Relaxed surfaces of YAg4Cd8 (I4/mmm)

Miller indices refer to the conventional cell with roughly a = 9.9 Å, c = 5.6 Å. A slab's termination, or an adsorbate's site, needn't be the most stable one. Unless it was free, the lattice is the bulk crystal's, which may come from another functional.

A (110) slab with H added as an adsorbate (8 Ag, 16 Cd, 1 H and 2 Y atoms), relaxed in RPBE with the first 21 atoms held:
27
Lattice="5.7555 0 0 2.8778 7.1055 0 0 0 29.511" pbc="T T F"
Ag 5.012 0 7.135
Cd 5.615 2.7 7.585
Cd 2.737 4.406 7.585
Cd 2.669 1.449 8.225
Cd 5.547 5.656 8.225
Y 0.112 0 10.044
Ag 7.113 3.43 10.057
Ag 4.236 3.675 10.057
Cd 2.958 1.464 11.389
Cd 5.835 5.641 11.389
Cd 5.718 2.431 12.449
Cd 2.84 4.675 12.449
Ag 1.407 0 13.416
Ag 4.285 0 13.595
Cd 2.84 2.431 14.562
Cd 5.718 4.675 14.562
Cd 5.835 1.464 15.622
Cd 2.958 5.641 15.622
Y 2.989 0 16.967
Ag 4.236 3.43 16.954
Ag 7.113 3.675 16.954
Cd 5.664 1.571 18.676
Cd 2.771 5.794 18.781
Cd 5.664 4.618 19.336
Cd 2.894 2.93 19.573
Ag 2.214 0.193 20.021
H 2.643 1.696 21.014

A (110) slab with H added as an adsorbate (8 Ag, 16 Cd, 1 H and 2 Y atoms), relaxed in RPBE with the first 21 atoms held:
27
Lattice="5.7555 0 0 2.8778 7.1055 0 0 0 29.511" pbc="T T F"
Ag 5.012 0 7.135
Cd 5.615 2.7 7.585
Cd 2.737 4.406 7.585
Cd 2.669 1.449 8.225
Cd 5.547 5.656 8.225
Y 0.112 0 10.044
Ag 7.113 3.43 10.057
Ag 4.236 3.675 10.057
Cd 2.958 1.464 11.389
Cd 5.835 5.641 11.389
Cd 5.718 2.431 12.449
Cd 2.84 4.675 12.449
Ag 1.407 0 13.416
Ag 4.285 0 13.595
Cd 2.84 2.431 14.562
Cd 5.718 4.675 14.562
Cd 5.835 1.464 15.622
Cd 2.958 5.641 15.622
Y 2.989 0 16.967
Ag 4.236 3.43 16.954
Ag 7.113 3.675 16.954
Cd 2.742 5.588 18.768
Cd 5.439 1.356 18.887
Cd 2.682 2.649 19.346
Cd 5.658 4.436 19.434
Ag 5.035 7.088 19.873
H 5.537 2.764 20.347

A (110) slab with H added as an adsorbate (8 Ag, 16 Cd, 1 H and 2 Y atoms), relaxed in RPBE with the first 21 atoms held:
27
Lattice="5.7555 0 0 2.8778 7.1055 0 0 0 29.511" pbc="T T F"
Ag 5.012 0 7.135
Cd 5.615 2.7 7.585
Cd 2.737 4.406 7.585
Cd 2.669 1.449 8.225
Cd 5.547 5.656 8.225
Y 0.112 0 10.044
Ag 7.113 3.43 10.057
Ag 4.236 3.675 10.057
Cd 2.958 1.464 11.389
Cd 5.835 5.641 11.389
Cd 5.718 2.431 12.449
Cd 2.84 4.675 12.449
Ag 1.407 0 13.416
Ag 4.285 0 13.595
Cd 2.84 2.431 14.562
Cd 5.718 4.675 14.562
Cd 5.835 1.464 15.622
Cd 2.958 5.641 15.622
Y 2.989 0 16.967
Ag 4.236 3.43 16.954
Ag 7.113 3.675 16.954
H 4.302 0.001 18.748
Cd 5.711 1.545 18.693
Cd 2.828 5.556 18.697
Cd 2.761 2.722 19.555
Cd 5.638 4.378 19.552
Ag 4.954 7.102 19.919

A (110) slab with H added as an adsorbate (8 Ag, 16 Cd, 1 H and 2 Y atoms), relaxed in RPBE with the first 21 atoms held:
27
Lattice="5.7555 0 0 2.8778 7.1055 0 0 0 29.511" pbc="T T F"
Ag 5.012 0 7.135
Cd 5.615 2.7 7.585
Cd 2.737 4.406 7.585
Cd 2.669 1.449 8.225
Cd 5.547 5.656 8.225
Y 0.112 0 10.044
Ag 7.113 3.43 10.057
Ag 4.236 3.675 10.057
Cd 2.958 1.464 11.389
Cd 5.835 5.641 11.389
Cd 5.718 2.431 12.449
Cd 2.84 4.675 12.449
Ag 1.407 0 13.416
Ag 4.285 0 13.595
Cd 2.84 2.431 14.562
Cd 5.718 4.675 14.562
Cd 5.835 1.464 15.622
Cd 2.958 5.641 15.622
Y 2.989 0 16.967
Ag 4.236 3.43 16.954
Ag 7.113 3.675 16.954
Cd 5.7 1.46 18.679
Cd 2.823 5.645 18.679
Cd 2.855 2.584 19.41
Cd 5.732 4.521 19.41
Ag 1.981 0 20.133
H 3.127 0 21.368

A (110) slab with OH added as an adsorbate (8 Ag, 16 Cd, 1 H, 1 O and 2 Y atoms), relaxed in RPBE with the first 21 atoms held:
28
Lattice="5.7555 0 0 2.8778 7.1055 0 0 0 29.511" pbc="T T F"
Ag 5.012 0 7.135
Cd 5.615 2.7 7.585
Cd 2.737 4.406 7.585
Cd 2.669 1.449 8.225
Cd 5.547 5.656 8.225
Y 0.112 0 10.044
Ag 7.113 3.43 10.057
Ag 4.236 3.675 10.057
Cd 2.958 1.464 11.389
Cd 5.835 5.641 11.389
Cd 5.718 2.431 12.449
Cd 2.84 4.675 12.449
Ag 1.407 0 13.416
Ag 4.285 0 13.595
Cd 2.84 2.431 14.562
Cd 5.718 4.675 14.562
Cd 5.835 1.464 15.622
Cd 2.958 5.641 15.622
Y 2.989 0 16.967
Ag 4.236 3.43 16.954
Ag 7.113 3.675 16.954
Cd 5.908 1.397 18.659
Cd 2.837 5.622 18.661
Cd 2.883 2.714 19.429
Cd 5.522 4.653 19.368
Ag 3.616 0.09 19.929
O 6.515 2.893 20.503
H 6.281 2.605 21.403

A (110) slab with OH added as an adsorbate (8 Ag, 16 Cd, 1 H, 1 O and 2 Y atoms), relaxed in RPBE with the first 21 atoms held:
28
Lattice="5.7555 0 0 2.8778 7.1055 0 0 0 29.511" pbc="T T F"
Ag 5.012 0 7.135
Cd 5.615 2.7 7.585
Cd 2.737 4.406 7.585
Cd 2.669 1.449 8.225
Cd 5.547 5.656 8.225
Y 0.112 0 10.044
Ag 7.113 3.43 10.057
Ag 4.236 3.675 10.057
Cd 2.958 1.464 11.389
Cd 5.835 5.641 11.389
Cd 5.718 2.431 12.449
Cd 2.84 4.675 12.449
Ag 1.407 0 13.416
Ag 4.285 0 13.595
Cd 2.84 2.431 14.562
Cd 5.718 4.675 14.562
Cd 5.835 1.464 15.622
Cd 2.958 5.641 15.622
Y 2.989 0 16.967
Ag 4.236 3.43 16.954
Ag 7.113 3.675 16.954
O 4.116 0 18.758
Cd 5.965 1.772 18.8
Cd 3.087 5.334 18.8
H 3.742 0 19.662
Ag 1.562 0 20.611
Cd 2.528 2.802 20.604
Cd 5.406 4.304 20.604

A (110) slab with OH added as an adsorbate (8 Ag, 16 Cd, 1 H, 1 O and 2 Y atoms), relaxed in RPBE with the first 21 atoms held:
28
Lattice="5.7555 0 0 2.8778 7.1055 0 0 0 29.511" pbc="T T F"
Ag 5.012 0 7.135
Cd 5.615 2.7 7.585
Cd 2.737 4.406 7.585
Cd 2.669 1.449 8.225
Cd 5.547 5.656 8.225
Y 0.112 0 10.044
Ag 7.113 3.43 10.057
Ag 4.236 3.675 10.057
Cd 2.958 1.464 11.389
Cd 5.835 5.641 11.389
Cd 5.718 2.431 12.449
Cd 2.84 4.675 12.449
Ag 1.407 0 13.416
Ag 4.285 0 13.595
Cd 2.84 2.431 14.562
Cd 5.718 4.675 14.562
Cd 5.835 1.464 15.622
Cd 2.958 5.641 15.622
Y 2.989 0 16.967
Ag 4.236 3.43 16.954
Ag 7.113 3.675 16.954
Cd 5.694 1.559 18.657
Cd 2.757 5.784 18.706
Cd 5.702 4.581 19.314
Cd 2.915 2.818 19.492
Ag 2.068 0.042 20.037
O 2.518 1.811 21.434
H 3.344 1.659 21.923

A (110) slab (8 Ag, 16 Cd and 2 Y atoms), relaxed in RPBE with the first 21 atoms held:
26
Lattice="5.7555 0 0 2.8778 7.1055 0 0 0 29.511" pbc="T T F"
Ag 5.012 0 7.135
Cd 5.615 2.7 7.585
Cd 2.737 4.406 7.585
Cd 2.669 1.449 8.225
Cd 5.547 5.656 8.225
Y 0.112 0 10.044
Ag 7.113 3.43 10.057
Ag 4.236 3.675 10.057
Cd 2.958 1.464 11.389
Cd 5.835 5.641 11.389
Cd 5.718 2.431 12.449
Cd 2.84 4.675 12.449
Ag 1.407 0 13.416
Ag 4.285 0 13.595
Cd 2.84 2.431 14.562
Cd 5.718 4.675 14.562
Cd 5.835 1.464 15.622
Cd 2.958 5.641 15.622
Y 2.989 0 16.967
Ag 4.236 3.43 16.954
Ag 7.113 3.675 16.954
Cd 5.543 1.451 18.789
Cd 2.666 5.655 18.789
Cd 2.73 2.702 19.437
Cd 5.608 4.404 19.437
Ag 2.129 0 19.878

A (321) slab (20 Ag, 40 Cd and 5 Y atoms), relaxed in r2SCAN+rVV10 with the first 20 atoms held:
65
Lattice="7.4184 0 0 2.2267 14.5926 0 0 0 26.9698" pbc="T T F"
Cd 1.167 5.177 11.38
Cd 4.616 13.49 11.476
Cd 6.693 7.577 11.619
Cd 2.206 1.906 12.039
Ag 5.861 5.026 12.504
Ag 6.974 12.323 12.504
Cd 2.098 8.147 12.968
Cd 5.029 2.476 13.389
Cd 1.914 11.155 13.532
Cd 3.136 4.876 13.627
Y 0 0 13.717
Ag 3.709 0 13.717
Ag 4.823 7.296 13.717
Cd 6.509 9.716 13.807
Cd 7.731 3.437 13.903
Cd 4.616 12.117 14.046
Cd 7.547 6.446 14.466
Ag 2.671 2.27 14.931
Ag 3.784 9.566 14.931
Cd 7.439 12.687 15.395
Ag 4.034 4.08 7.863
Cd 4.207 7.179 8.009
Ag 4.161 9.953 8.421
Cd 8.127 13.72 8.477
Cd 5.845 2.1 8.599
Cd 8.923 10.811 8.664
Ag 2.027 5.647 8.773
Cd 3.225 0.558 8.932
Cd 1.393 2.966 8.864
Cd 6.661 8.649 8.871
Ag 3.673 12.702 8.863
Y 6.462 5.326 9.107
Cd 6.254 11.714 9.455
Ag 1.957 8.22 9.738
Ag 0.531 0.531 9.976
Cd 4.047 3.659 10.678
Cd 3.886 6.634 11.045
Cd 9.338 12.591 11.079
Ag 6.923 2.779 11.23
Cd 5.233 0.395 11.288
Ag 7.928 10.036 11.278
Y 4.253 10.028 11.401
Cd 2.946 7.006 15.795
Cd 4.987 1.083 15.986
Cd 8.438 9.437 16.02
Y 5.307 4.505 16.121
Ag 1.658 4.584 16.13
Cd 4.383 14.228 16.134
Ag 2.723 11.845 16.164
Cd 5.735 7.962 16.288
Cd 7.717 2.058 16.451
Cd 5.514 11.034 16.932
Ag 9.059 14.091 17.468
Ag 8.13 6.928 17.564
Cd 3.14 2.796 17.92
Y 3.271 9.01 18.309
Ag 5.803 2.037 18.491
Cd 7.515 4.313 18.532
Cd 3.014 5.663 18.54
Cd 8.355 11.507 18.472
Cd 6.387 13.915 18.454
Ag 6.867 9.197 18.584
Cd 3.756 12.4 18.836
Cd 5.614 6.639 18.907
Cd 1.433 0.78 19.008

A (110) slab (8 Ag, 16 Cd and 2 Y atoms), relaxed in r2SCAN+rVV10:
26
Lattice="5.5508 0 0 2.7754 6.8796 0 0 0 29.0593" pbc="T T F"
Ag 4.881 0 8.351
Cd 5.478 2.625 8.795
Cd 2.702 4.255 8.795
Cd 2.614 1.406 9.442
Cd 5.389 5.473 9.442
Y 0.009 0 11.181
Ag 6.877 3.4 11.185
Ag 4.102 3.479 11.185
Cd 2.775 1.429 12.505
Cd 5.55 5.451 12.505
Cd 5.505 2.367 13.512
Cd 2.729 4.513 13.512
Ag 1.343 0 14.495
Ag 4.119 0 14.564
Cd 2.729 2.367 15.547
Cd 5.505 4.513 15.547
Cd 5.55 1.429 16.555
Cd 2.775 5.451 16.555
Y 2.785 0 17.878
Ag 4.102 3.4 17.874
Ag 6.877 3.479 17.874
Cd 5.389 1.406 19.618
Cd 2.614 5.473 19.618
Cd 2.702 2.625 20.264
Cd 5.478 4.255 20.264
Ag 2.105 0 20.708

A (101) slab (12 Ag, 24 Cd and 3 Y atoms), relaxed in r2SCAN+rVV10 with the first 13 atoms held:
39
Lattice="7.4184 0 0 1.0383 7.3453 0 0 0 28.3743" pbc="T T F"
Cd 3.136 0.735 12.471
Ag 5.861 1.869 12.471
Cd 1.167 3.002 12.471
Ag 2.671 5.542 12.471
Y 6.38 5.542 12.471
Cd 3.99 3.466 13.861
Cd 0.129 0.112 14.138
Ag 4.823 0.967 14.882
Cd 6.693 3.084 14.882
Ag 1.633 4.64 14.882
Cd 3.99 6.195 14.882
Cd 2.098 1.822 15.626
Cd 6.693 5.813 15.903
Ag 3.631 0.096 7.603
Ag 0.603 3.582 7.603
Cd 5.15 2.511 7.693
Cd 3.207 4.748 7.693
Y 0.044 0.038 7.988
Cd 6.031 5.239 8.706
Cd 2.296 1.994 9.226
Ag 6.886 2.763 10.032
Ag 3.699 6.431 10.032
Cd 5.04 0.559 10.093
Cd 1.259 4.913 10.093
Cd 4.191 3.64 10.81
Cd 0.392 0.34 11.165
Cd 6.577 1.2 17.161
Y 4.266 3.706 17.198
Cd 2.108 6.344 17.161
Ag 3.785 0.125 17.328
Ag 0.653 3.73 17.328
Cd 2.058 1.787 18.919
Cd 6.387 5.547 18.996
Ag 6.812 2.767 19.626
Ag 3.693 6.358 19.626
Cd 4.73 0.949 19.887
Cd 1.601 4.551 19.887
Cd 0.037 0.032 20.08
Cd 4.301 3.736 20.397

A (312) slab (20 Ag, 40 Cd and 5 Y atoms), relaxed in r2SCAN+rVV10 with the first 21 atoms held:
65
Lattice="7.4184 0 0 3.265 17.1846 0 0 0 25.604" pbc="T T F"
Cd 6.067 4.015 11.178
Cd 3.136 11.663 11.454
Cd 10.37 16.483 11.493
Ag 0.519 1.983 11.772
Ag 5.861 10.575 11.772
Cd 1.351 4.668 12.051
Cd 8.586 9.488 12.09
Cd 5.655 17.136 12.366
Cd 5.213 1.371 12.726
Ag 2.671 7.05 12.802
Y 6.38 7.05 12.802
Ag 8.013 15.643 12.802
Cd 7.547 12.73 12.878
Cd 2.952 14.149 13.238
Cd 4.174 4.613 13.514
Cd 3.99 9.432 13.553
Ag 6.899 3.525 13.832
Ag 4.823 12.117 13.832
Cd 5.655 14.803 14.111
Cd 2.206 2.437 14.15
Cd 6.693 10.085 14.426
Ag 8.197 6.27 7.563
Cd 3.429 5.478 7.804
Cd 5.663 13.668 8.004
Cd 3.652 1.834 8.218
Ag 5.539 3.813 8.379
Ag 2.983 12.696 8.821
Cd 3.315 15.52 8.793
Y 1.074 3.701 8.996
Cd 2.174 9.854 9.044
Cd 4.945 10.754 8.993
Cd 6.378 1.207 9.101
Cd 6.063 6.368 9.308
Ag 1.674 0.495 9.601
Cd 7.576 11.873 9.62
Ag 6.963 8.98 9.755
Cd 7.464 16.376 9.798
Cd 1.483 7.047 10.17
Cd 4.224 8.342 10.632
Ag 3.749 5.457 10.703
Ag 8.889 14.089 10.655
Y 5.346 14.071 10.955
Cd 3.292 2.635 11.076
Cd 9.493 11.488 14.597
Ag 3.765 0.042 14.823
Y 7.356 0.085 14.752
Ag 8.965 8.624 14.816
Cd 8.482 5.763 14.983
Cd 3.835 7.109 15.591
Cd 5.015 2.405 15.708
Cd 8.656 14.704 15.652
Ag 5.791 5.128 15.84
Ag 3.857 13.542 16.113
Cd 6.553 7.735 16.35
Cd 6.564 12.658 16.313
Cd 7.754 3.071 16.545
Cd 3.031 4.294 16.545
Y 4.362 10.272 16.63
Ag 2.139 1.005 16.859
Cd 6.022 15.412 16.997
Ag 7.399 10.189 17.224
Cd 5.052 0.048 17.352
Ag 3.367 16.026 17.389
Cd 9.287 12.175 17.501
Cd 1.972 8.344 17.608

A (321) slab (20 Ag, 40 Cd and 5 Y atoms), relaxed in r2SCAN+rVV10 with the first 25 atoms held:
65
Lattice="7.4184 0 0 2.2267 14.5926 0 0 0 27.0138" pbc="T T F"
Ag 0.519 0.487 11.619
Ag 1.633 7.783 11.619
Cd 4.174 3.607 12.083
Cd 1.914 12.529 12.504
Cd 3.99 6.615 12.647
Cd 5.213 0.337 12.742
Ag 6.899 2.757 12.832
Y 4.303 10.053 12.832
Ag 8.013 10.053 12.832
Cd 1.167 5.177 12.922
Cd 4.616 13.49 13.018
Cd 6.693 7.577 13.161
Cd 2.206 1.906 13.581
Ag 5.861 5.026 14.046
Ag 6.974 12.323 14.046
Cd 2.098 8.147 14.51
Cd 5.029 2.476 14.931
Cd 1.914 11.155 15.074
Cd 3.136 4.876 15.169
Y 0 0 15.259
Ag 3.709 0 15.259
Ag 4.823 7.296 15.259
Cd 6.509 9.716 15.349
Cd 7.731 3.437 15.445
Cd 4.616 12.117 15.588
Cd 6.099 3.401 7.648
Ag 4.874 0.811 7.942
Cd 2.652 12.233 7.862
Cd 1.283 4.439 7.976
Cd 4.163 5.637 8.029
Cd 5.454 13.164 8.031
Y 0.966 1.055 8.224
Ag 6.061 7.718 8.181
Cd 7.448 10.964 8.229
Cd 1.326 7.341 8.76
Ag 3.532 3.042 8.94
Ag 4.796 10.506 9.056
Cd 8.374 13.7 9.753
Cd 3.99 7.985 10.03
Cd 5.952 2.113 10.269
Cd 2.138 10.327 10.27
Y 6.425 5.541 10.44
Ag 3.801 12.752 10.438
Cd 3.256 0.578 10.493
Ag 2.676 5.429 10.455
Cd 6.699 9.011 10.565
Cd 1.344 3.037 10.737
Cd 6.483 11.97 11.169
Cd 7.635 6.396 15.935
Ag 2.59 2.199 16.358
Ag 3.758 9.545 16.562
Cd 7.674 12.939 17.141
Y 5.111 4.675 17.495
Cd 2.826 7.111 17.605
Cd 5.144 1.316 17.686
Cd 8.488 9.541 17.65
Ag 2.829 11.987 17.716
Ag 2.079 4.477 17.814
Cd 5.751 7.954 17.965
Cd 5.055 13.845 17.996
Cd 5.802 10.913 18.128
Ag 0.221 0.14 18.284
Cd 7.358 2.929 18.717
Ag 7.493 5.989 18.759
Cd 2.618 1.924 19.1

A (211) slab (24 Ag, 48 Cd and 6 Y atoms), relaxed in r2SCAN+rVV10:
78
Lattice="11.2013 0 0 5.5013 13.6981 0 0 0 25.5732" pbc="T T F"
Ag 4.87 0.861 7.836
Ag 11.34 1.726 7.964
Cd 10.059 11.816 8.318
Cd 3.23 5.831 8.437
Cd 16.211 12.82 8.355
Cd 8.257 6.549 8.529
Cd 8.59 1.281 8.591
Cd 5.762 8.149 8.73
Cd 9.81 4.03 8.757
Ag 9.682 9.146 8.758
Cd 7.183 10.733 8.877
Ag 12.583 3.766 9.241
Ag 6.972 3.508 9.344
Cd 12.386 10.004 9.311
Cd 4.16 3.148 9.361
Ag 15.311 10.379 9.432
Y 2.548 0.193 9.587
Y 11.364 6.792 9.638
Cd 6.047 0.999 10.292
Cd 14.268 8.012 10.308
Cd 13.821 12.593 10.331
Cd 5.64 5.764 10.42
Cd 11.068 1.507 10.793
Cd 8.189 8.271 10.927
Ag 11.102 11.985 11.002
Ag 5.661 12.07 11.006
Ag 8.419 5.163 11.052
Ag 2.805 5.21 11.175
Cd 8.447 2.316 11.594
Cd 11.173 4.455 11.73
Cd 5.6 9.229 11.698
Cd 10.801 9.317 11.746
Cd 8.382 11.323 11.651
Cd 2.491 2.545 11.764
Cd 4.226 0.329 12.485
Cd 12.639 7.203 12.683
Ag 1.38 0.093 12.8
Y 5.601 3.455 12.787
Ag 9.821 6.818 12.773
Ag 4.217 6.942 12.762
Y 13.952 10.304 12.787
Ag 12.486 13.667 12.811
Cd 15.265 13.405 12.89
Cd 6.975 6.582 13.088
Cd 11.229 2.456 13.843
Cd 8.711 4.365 13.809
Cd 5.902 11.291 13.827
Cd 8.321 9.285 13.922
Cd 11.102 11.38 13.875
Cd 2.755 4.594 13.979
Ag 8.396 1.7 14.398
Ag 2.782 1.747 14.521
Ag 11.042 8.539 14.567
Ag 5.601 8.624 14.571
Cd 8.514 12.338 14.646
Cd 11.335 5.403 14.78
Cd 5.561 1.146 15.153
Cd 14.083 8.016 15.242
Cd 5.154 5.911 15.281
Cd 13.636 12.596 15.265
Y 11.038 0.118 15.935
Y 8.653 6.717 15.986
Ag 12.593 10.23 16.141
Ag 4.229 3.402 16.229
Cd 7.041 3.762 16.212
Ag 9.819 3.144 16.332
Cd 4.317 10.605 16.262
Cd 9.519 9.876 16.696
Cd 1.391 2.881 16.816
Ag 7.021 11.462 16.815
Cd 10.94 12.459 16.843
Cd 2.944 0.361 17.044
Cd 2.611 5.63 16.982
Cd 7.971 1.079 17.136
Cd 11.693 7.789 17.218
Cd 6.643 8.792 17.255
Ag 11.062 5.184 17.609
Ag 6.331 6.049 17.737

A (312) slab (20 Ag, 40 Cd and 5 Y atoms), relaxed in r2SCAN+rVV10 with the first 25 atoms held:
65
Lattice="7.4184 0 0 3.265 17.1846 0 0 0 25.325" pbc="T T F"
Y 0 0 10.741
Ag 3.709 0 10.741
Ag 1.633 8.592 10.741
Cd 1.167 5.679 10.818
Cd 3.99 7.099 11.178
Cd 5.029 2.382 11.493
Cd 8.478 14.747 11.454
Ag 5.861 5.067 11.772
Ag 3.784 13.659 11.772
Cd 6.693 7.752 12.051
Cd 6.509 12.572 12.09
Cd 7.731 3.035 12.366
Cd 3.136 4.455 12.726
Ag 2.671 1.542 12.802
Y 4.303 10.134 12.802
Ag 8.013 10.134 12.802
Cd 5.471 15.813 12.878
Cd 5.029 0.049 13.238
Cd 2.098 7.697 13.514
Cd 9.332 12.516 13.553
Ag 4.823 6.609 13.832
Ag 10.164 15.201 13.832
Cd 0.313 0.702 14.111
Cd 7.547 5.521 14.15
Cd 4.616 13.169 14.426
Ag 6.175 10.219 7.732
Cd 8.661 9.063 7.898
Cd 1.28 4.989 7.956
Ag 7.315 1.244 8.112
Cd 5.614 17.182 8.259
Ag 3.037 7.044 8.492
Cd 4.651 1.842 8.586
Ag 8.545 16.25 8.655
Y 6.272 7.096 8.9
Cd 7.574 12.816 8.89
Cd 2.863 14.151 9.054
Cd 4.098 4.61 9.225
Cd 3.927 9.52 9.246
Ag 6.779 3.667 9.468
Ag 4.832 12.134 9.616
Cd 2.027 2.546 9.947
Cd 5.675 14.806 9.909
Cd 6.664 10.134 10.397
Cd 9.566 11.492 10.636
Cd 7.391 14.536 14.54
Y 5.344 3.121 14.642
Ag 6.877 11.687 14.809
Ag 1.774 3.096 14.946
Cd 6.418 8.868 15.002
Cd 9.121 10.216 15.693
Cd 3.238 0.839 15.828
Ag 3.685 8.252 15.803
Cd 3.067 5.337 15.946
Ag 9.025 16.683 15.993
Cd 4.431 10.879 16.353
Cd 8.471 7.342 16.508
Cd 4.325 15.984 16.476
Cd 5.694 6.441 16.6
Y 9.632 13.439 16.607
Cd 7.353 1.669 16.816
Ag 7.647 4.485 16.773
Ag 5.18 13.407 17.206
Cd 7.069 15.369 17.391
Cd 4.945 3.521 17.58
Cd 7.211 11.613 17.622

A (510) slab (24 Ag, 48 Cd and 6 Y atoms), relaxed in r2SCAN+rVV10:
78
Lattice="5.5508 0 0 2.7754 24.8049 0 0 0 26.7484" pbc="T T F"
Cd 2.711 12.274 8.099
Cd 5.501 13.418 8.118
Ag 7.663 24.12 8.198
Cd 2.116 0.199 8.418
Cd 5.168 19.938 8.547
Cd 5.516 17.066 8.609
Ag 4.324 2.122 8.651
Ag 1.421 2.871 8.667
Cd 5.585 5.283 8.74
Y 2.754 15.307 8.869
Cd 2.526 18.589 8.973
Cd 5.591 10.303 9.092
Ag 1.392 7.667 9.628
Ag 4.235 7.652 9.61
Cd 2.826 21.568 9.588
Cd 2.859 5.101 9.662
Cd 5.643 22.655 9.825
Cd 2.814 9.985 10.249
Ag 4.171 12.43 10.642
Ag 6.926 12.422 10.687
Cd 5.544 14.876 10.662
Cd 2.753 2.016 10.92
Y 8.306 24.772 10.877
Cd 5.476 3.329 11.171
Ag 4.139 17.25 11.221
Ag 6.937 17.208 11.331
Cd 5.637 19.729 11.402
Cd 5.569 6.243 11.854
Cd 2.786 14.652 11.984
Cd 2.815 7.553 12.068
Y 5.578 9.546 12.189
Cd 2.837 19.534 12.236
Ag 4.182 22.028 12.279
Ag 7.008 22.053 12.323
Cd 5.548 24.404 12.55
Cd 2.782 4.533 12.68
Cd 2.805 11.449 12.914
Cd 5.537 12.765 13.202
Ag 1.361 1.907 13.349
Ag 4.136 1.909 13.391
Cd 5.531 15.858 13.549
Cd 2.799 17.173 13.839
Cd 2.779 24.088 14.064
Cd 5.548 4.217 14.194
Ag 1.457 6.567 14.42
Ag 4.183 6.592 14.473
Cd 2.837 9.087 14.515
Y 5.575 19.076 14.564
Cd 2.81 21.069 14.681
Cd 2.781 13.968 14.769
Cd 5.573 22.378 14.893
Cd 5.637 8.889 15.351
Ag 1.382 11.41 15.415
Ag 4.136 11.371 15.538
Cd 2.705 0.486 15.569
Cd 5.527 1.799 15.82
Y 2.754 3.847 15.866
Cd 5.54 13.745 16.089
Ag 4.166 16.192 16.111
Ag 6.921 16.199 16.064
Cd 2.812 18.638 16.502
Cd 5.651 5.974 16.925
Ag 4.232 20.973 17.134
Ag 6.94 20.955 17.127
Cd 2.85 23.52 17.085
Cd 2.833 7.047 17.16
Cd 5.592 18.32 17.66
Cd 2.513 10.03 17.777
Y 2.751 13.313 17.884
Cd 5.575 23.344 18.006
Ag 4.194 0.949 18.075
Ag 1.544 1.681 18.092
Cd 5.514 11.562 18.148
Cd 5.154 8.692 18.205
Cd 4.898 3.619 18.316
Ag 2.115 4.491 18.547
Cd 5.491 15.202 18.633
Cd 2.7 16.346 18.653

A (100) slab (12 Ag, 24 Cd and 3 Y atoms), relaxed in r2SCAN+rVV10 with the first 13 atoms held:
39
Lattice="5.5508 0 0 0 9.7293 0 0 0 28.3926" pbc="T T F"
Cd 2.775 1.501 12.515
Cd 0 2.804 12.515
Y 2.775 4.865 12.515
Cd 0 6.925 12.515
Cd 2.775 8.228 12.515
Cd 0 0 14.016
Cd 0 4.865 14.575
Ag 1.388 2.432 14.947
Ag 4.163 2.432 14.947
Ag 1.388 7.297 14.947
Ag 4.163 7.297 14.947
Cd 2.775 0 15.319
Cd 2.775 4.865 15.878
Cd 2.775 1.945 7.48
Cd 2.775 7.784 7.48
Cd 0 3.326 7.627
Cd 0 6.403 7.627
Y 0 0 7.876
Cd 2.775 4.865 8.993
Cd 2.775 0 9.77
Ag 1.399 2.44 10.077
Ag 4.152 2.44 10.077
Ag 1.399 7.29 10.077
Ag 4.152 7.29 10.077
Cd 0 4.865 10.438
Cd 0 0 11.075
Cd 0 3.392 17.336
Cd 0 6.337 17.336
Y 0 0 17.355
Cd 2.775 2.06 17.381
Cd 2.775 7.669 17.381
Cd 2.775 4.865 19.078
Cd 2.775 0 19.521
Ag 1.361 2.433 19.777
Ag 4.19 2.433 19.777
Ag 1.361 7.297 19.777
Ag 4.19 7.297 19.777
Cd 0 4.865 20.243
Cd 0 0 20.525

A (301) slab (16 Ag, 32 Cd and 4 Y atoms), relaxed in r2SCAN+rVV10 with the first 21 atoms held:
52
Lattice="9.7293 0 0 4.8646 9.6431 0 0 0 25.4797" pbc="T T F"
Cd 4.865 8.286 11.471
Cd 9.729 1.697 11.746
Ag 2.432 0.029 11.85
Ag 7.297 0.029 11.85
Y 4.865 4.85 11.85
Cd 8.228 4.85 11.85
Cd 11.231 4.85 11.85
Cd 9.729 8.004 11.954
Cd 4.865 1.415 12.229
Ag 2.432 2.425 13.25
Ag 7.297 2.425 13.25
Cd 6.925 7.247 13.25
Cd 12.533 7.247 13.25
Cd 9.729 3.436 14.271
Cd 9.729 6.489 14.547
Y 0 0 14.65
Cd 3.363 0 14.65
Cd 6.366 0 14.65
Ag 2.432 4.822 14.65
Ag 7.297 4.822 14.65
Cd 4.865 3.154 14.754
Ag 2.599 2.128 7.765
Ag 7.131 2.128 7.765
Cd 8.195 7.608 7.751
Cd 11.264 7.608 7.751
Cd 4.865 3.565 8.455
Cd 9.729 2.934 8.866
Ag 2.5 4.896 8.875
Ag 7.229 4.896 8.875
Cd 4.865 6.599 8.96
Cd 6.309 9.581 9.006
Cd 13.15 9.581 9.006
Y 4.865 0.314 9.22
Cd 9.729 5.851 9.537
Ag 7.326 7.222 10.432
Ag 12.133 7.222 10.432
Cd 2.765 2.55 10.485
Cd 6.964 2.55 10.485
Cd 4.865 6.255 14.926
Ag 7.425 7.091 16.235
Ag 12.033 7.091 16.235
Cd 2.188 2.511 16.254
Cd 7.541 2.511 16.254
Y 9.729 4.816 17.125
Cd 4.865 1.505 17.216
Cd 9.729 8.221 17.314
Ag 7.193 9.594 17.315
Ag 12.266 9.594 17.315
Cd 4.865 7.852 17.383
Cd 3.441 4.811 17.482
Cd 6.288 4.811 17.482
Cd 9.729 1.465 17.722
